Relaxed surfaces of CsGaTi2O6 (Immm)

Miller indices refer to the conventional cell with roughly a = 3.8 Å, b = 17.0 Å, c = 8.9 Å. A slab's termination, or an adsorbate's site, needn't be the most stable one. Unless it was free, the lattice is the bulk crystal's, which may come from another functional.

A (010) slab (8 Cs, 8 Ga, 48 O and 16 Ti atoms), relaxed in r2SCAN+rVV10:
80
Lattice="7.5229 0 0 0 8.8819 0 0 0 33.5493" pbc="T T F"
Cs 0 2.751 8.53
Cs 3.761 6.131 8.53
O 1.852 1.555 10.311
O 5.671 1.555 10.311
O 1.881 4.441 10.304
O 5.642 4.441 10.304
O 1.909 7.327 10.311
O 5.614 7.327 10.311
Ga 1.881 0 11.382
Ga 5.642 0 11.382
Ti 1.906 2.954 11.45
Ti 5.617 2.954 11.45
Ti 1.856 5.928 11.45
Ti 5.667 5.928 11.45
O 0 2.954 11.946
O 3.761 5.928 11.946
O 3.761 0.005 11.976
O 3.761 2.947 11.975
O 0 5.935 11.975
O 0 8.877 11.976
O 1.883 1.492 13.009
O 5.64 1.492 13.009
O 1.881 4.441 12.993
O 5.642 4.441 12.993
O 1.879 7.39 13.009
O 5.644 7.39 13.009
Ti 0 1.487 13.513
Ti 3.761 1.472 13.534
Ti 0 7.41 13.534
Ti 3.761 7.395 13.513
Ga 0 4.439 13.569
Ga 3.761 4.442 13.569
O 0 2.894 14.648
O 3.761 5.988 14.648
O 0 0.009 14.671
O 3.761 2.893 14.653
O 0 5.989 14.653
O 3.761 8.873 14.671
Cs 1.877 1.964 16.775
Cs 5.646 1.964 16.775
Cs 1.885 6.917 16.775
Cs 5.638 6.917 16.775
O 0 0.009 18.878
O 0 2.894 18.901
O 3.761 2.893 18.896
O 0 5.989 18.896
O 3.761 5.988 18.901
O 3.761 8.873 18.878
Ti 0 1.487 20.037
Ti 3.761 1.472 20.016
Ga 0 4.439 19.981
Ga 3.761 4.442 19.981
Ti 0 7.41 20.016
Ti 3.761 7.395 20.037
O 1.883 1.492 20.54
O 5.64 1.492 20.54
O 1.879 7.39 20.54
O 5.644 7.39 20.54
O 1.881 4.441 20.557
O 5.642 4.441 20.557
O 3.761 0.005 21.574
O 3.761 2.947 21.574
O 0 2.954 21.603
O 0 5.935 21.574
O 3.761 5.928 21.603
O 0 8.877 21.574
Ti 1.906 2.954 22.099
Ti 5.617 2.954 22.099
Ti 1.856 5.928 22.099
Ti 5.667 5.928 22.099
Ga 1.881 0 22.167
Ga 5.642 0 22.167
O 1.852 1.555 23.239
O 5.671 1.555 23.239
O 1.881 4.441 23.246
O 5.642 4.441 23.246
O 1.909 7.327 23.239
O 5.614 7.327 23.239
Cs 0 2.751 25.019
Cs 3.761 6.131 25.019

A (010) slab (12 Cs, 12 Ga, 72 O and 24 Ti atoms), relaxed in r2SCAN+rVV10 with the first 44 atoms held:
120
Lattice="7.5229 0 0 0 8.8819 0 0 0 42.134" pbc="T T F"
Cs 1.881 1.973 16.775
Cs 5.642 1.973 16.775
Cs 1.881 6.909 16.775
Cs 5.642 6.909 16.775
O 0 0 18.876
O 3.761 0 18.876
O 0 2.898 18.903
O 3.761 2.898 18.903
O 0 5.984 18.903
O 3.761 5.984 18.903
Ti 0 1.48 20.024
Ti 3.761 1.48 20.024
Ga 0 4.441 19.992
Ga 3.761 4.441 19.992
Ti 0 7.402 20.024
Ti 3.761 7.402 20.024
O 1.881 1.492 20.539
O 5.642 1.492 20.539
O 1.881 7.39 20.539
O 5.642 7.39 20.539
O 1.881 4.441 20.567
O 5.642 4.441 20.567
O 0 0 21.567
O 3.761 0 21.567
O 0 2.949 21.595
O 3.761 2.949 21.595
O 0 5.933 21.595
O 3.761 5.933 21.595
Ga 1.881 0 22.142
Ga 5.642 0 22.142
Ti 1.881 2.961 22.11
Ti 5.642 2.961 22.11
Ti 1.881 5.921 22.11
Ti 5.642 5.921 22.11
O 1.881 1.543 23.231
O 5.642 1.543 23.231
O 1.881 7.339 23.231
O 5.642 7.339 23.231
O 1.881 4.441 23.258
O 5.642 4.441 23.258
Cs 0 2.468 25.359
Cs 3.761 2.468 25.359
Cs 0 6.414 25.359
Cs 3.761 6.414 25.359
Cs 0 2.746 8.525
Cs 3.762 6.136 8.525
O 1.853 1.554 10.308
O 5.67 1.554 10.307
O 1.881 4.441 10.299
O 5.642 4.441 10.299
O 1.909 7.328 10.307
O 5.615 7.328 10.308
Ga 1.881 0 11.38
Ga 5.642 0 11.38
Ti 1.906 2.954 11.446
Ti 5.617 2.954 11.446
Ti 1.856 5.928 11.446
Ti 5.667 5.928 11.446
O 0 2.953 11.942
O 3.762 5.928 11.942
O 3.762 0.005 11.973
O 3.762 2.947 11.971
O 0 5.935 11.971
O 0 8.876 11.973
O 1.882 1.492 13.005
O 5.641 1.492 13.005
O 1.881 4.441 12.989
O 5.642 4.441 12.989
O 1.879 7.39 13.005
O 5.644 7.39 13.005
Ti 0 1.486 13.511
Ti 3.762 1.472 13.531
Ti 0 7.41 13.531
Ti 3.762 7.396 13.511
Ga 0 4.439 13.563
Ga 3.762 4.443 13.563
O 0 2.894 14.644
O 3.762 2.894 14.648
O 0 5.988 14.648
O 3.762 5.988 14.644
O 0 0.008 14.669
O 3.762 8.874 14.669
O 1.881 1.547 27.486
O 5.642 1.547 27.49
O 1.881 4.449 27.465
O 5.642 4.433 27.465
O 1.881 7.335 27.49
O 5.642 7.335 27.486
Ga 5.642 0.002 28.571
Ti 1.881 2.969 28.603
Ti 5.642 2.955 28.623
Ti 1.881 5.927 28.623
Ti 5.642 5.913 28.603
Ga 1.881 8.88 28.571
O 0 0 29.145
O 3.761 0 29.145
O 0.001 2.949 29.129
O 3.76 2.949 29.129
O 3.763 5.933 29.129
O 7.521 5.933 29.129
O 1.881 1.494 30.163
O 5.642 1.487 30.192
O 1.881 4.436 30.161
O 5.642 4.446 30.161
O 1.881 7.394 30.192
O 5.642 7.388 30.163
Ti 0.025 1.487 30.688
Ti 3.736 1.487 30.688
Ti 3.786 7.395 30.688
Ti 7.498 7.395 30.688
Ga 0 4.441 30.754
Ga 3.761 4.441 30.754
O 0 0 31.835
O 3.761 0 31.835
O 3.789 2.887 31.826
O 7.495 2.887 31.827
O 0.028 5.995 31.826
O 3.733 5.995 31.827
Cs 5.642 1.695 33.609
Cs 1.881 7.187 33.609
